Relaxed structures: Fdd2 Ag2O3(110) on P63/m Si3N4(10-10)

2 cells of Ag2O3(110) on 3 of Si3N4(10-10), with [001] along [1-210]; the film is strained by +4.9% and +4.8% in the plane and −4.0% along its normal. The learned potential PET-MAD placed the film on the substrate, for up to three pairs of terminations. DFT then relaxed up to 6 Å on each side of the interface, with the rest of the substrate held and the rest of the film rigid, and the same atoms of each slab alone.

The strained slab of Fdd2 Ag2O3(110) alone (48 Ag and 72 O atoms), relaxed in r2SCAN+rVV10:
120
Lattice="0 7.5971 0 -8.7082 0 0 0 0 38.4" pbc="T T F"
O -0.704 0.079 7.51
O -0.704 3.878 7.51
Ag -2.505 0.011 8.291
Ag -2.506 3.81 8.29
O -6.754 0.915 8.548
O -6.754 4.713 8.547
Ag -8.662 1.44 8.742
O -2.12 1.911 8.726
Ag -8.662 5.238 8.742
O -2.119 5.709 8.726
O -4.095 3.622 9.62
O -4.095 7.42 9.62
Ag -6.164 3.306 9.803
Ag -6.164 7.104 9.803
O -8.141 2.875 10.058
O -8.141 6.673 10.058
Ag -2.877 2.276 10.605
Ag -2.877 6.074 10.605
O -1.407 1.114 11.223
O -5.7 1.965 11.187
O -1.407 4.912 11.223
O -5.7 5.764 11.187
Ag -8.705 2.325 11.928
Ag -8.704 6.124 11.928
O -3.332 2.781 12.47
O -3.332 6.58 12.47
Ag -5.329 3.212 12.651
O -7.37 3.703 12.655
Ag -5.329 7.011 12.651
O -7.37 7.502 12.655
Ag -2.706 1.286 13.738
Ag -2.706 5.085 13.738
O -0.684 1.802 13.76
O -0.684 5.601 13.76
O -4.717 0.888 13.955
O -4.717 4.686 13.955
Ag -8.035 0.419 14.485
Ag -8.035 4.218 14.485
O -6.624 2.984 15.148
O -6.624 6.782 15.148
O -2.266 0.005 15.159
O -2.266 3.803 15.159
Ag -5.21 0.376 15.843
Ag -5.21 4.175 15.843
O -8.575 0.892 16.372
O -8.575 4.69 16.372
Ag -1.86 1.317 16.563
O -3.909 1.812 16.557
Ag -1.86 5.115 16.563
O -3.909 5.61 16.557
Ag -7.953 3.186 17.641
Ag -7.953 6.984 17.641
O -5.931 3.702 17.663
O -5.931 7.5 17.663
O -1.256 2.787 17.858
O -1.256 6.586 17.858
Ag -4.573 2.318 18.387
Ag -4.573 6.117 18.387
O -3.163 1.085 19.051
O -7.513 1.904 19.062
O -3.163 4.883 19.051
O -7.513 5.703 19.062
Ag -1.748 2.275 19.746
Ag -1.748 6.074 19.746
O -5.114 2.791 20.274
O -5.114 6.59 20.274
Ag -7.107 3.216 20.465
O -0.447 3.711 20.46
Ag -7.107 7.015 20.465
O -0.447 7.51 20.46
Ag -4.492 1.286 21.543
Ag -4.492 5.085 21.543
O -2.47 1.802 21.565
O -2.47 5.601 21.565
O -6.503 0.888 21.76
O -6.503 4.686 21.76
Ag -1.112 0.419 22.29
Ag -1.112 4.218 22.29
O -4.051 0.005 22.964
O -8.41 2.984 22.953
O -4.051 3.803 22.964
O -8.41 6.782 22.953
Ag -6.995 0.376 23.649
Ag -6.995 4.175 23.649
O -1.653 0.892 24.177
O -1.653 4.69 24.177
Ag -3.646 1.317 24.368
O -5.694 1.812 24.362
Ag -3.646 5.115 24.368
O -5.694 5.61 24.362
Ag -1.03 3.186 25.446
Ag -1.03 6.984 25.446
O -7.716 3.702 25.468
O -7.716 7.5 25.468
O -3.022 2.776 25.693
O -3.022 6.574 25.693
Ag -6.359 2.341 26.196
Ag -6.359 6.139 26.196
O -4.98 1.074 26.829
O -0.618 1.835 26.813
O -4.98 4.873 26.829
O -0.618 5.634 26.813
Ag -3.526 2.189 27.593
Ag -3.526 5.988 27.593
O -6.851 2.811 28.128
O -6.851 6.61 28.128
Ag -0.178 3.119 28.259
Ag -0.178 6.917 28.259
O -2.165 3.527 28.382
O -2.165 7.325 28.382
Ag -6.316 1.011 29.156
Ag -6.316 4.809 29.156
O -4.35 1.523 29.302
O -4.35 5.321 29.302
O -8.269 0.747 29.496
O -8.269 4.546 29.496
Ag -2.579 0.566 30.308
Ag -2.579 4.364 30.308
O -2.416 2.464 30.87
O -2.416 6.262 30.87
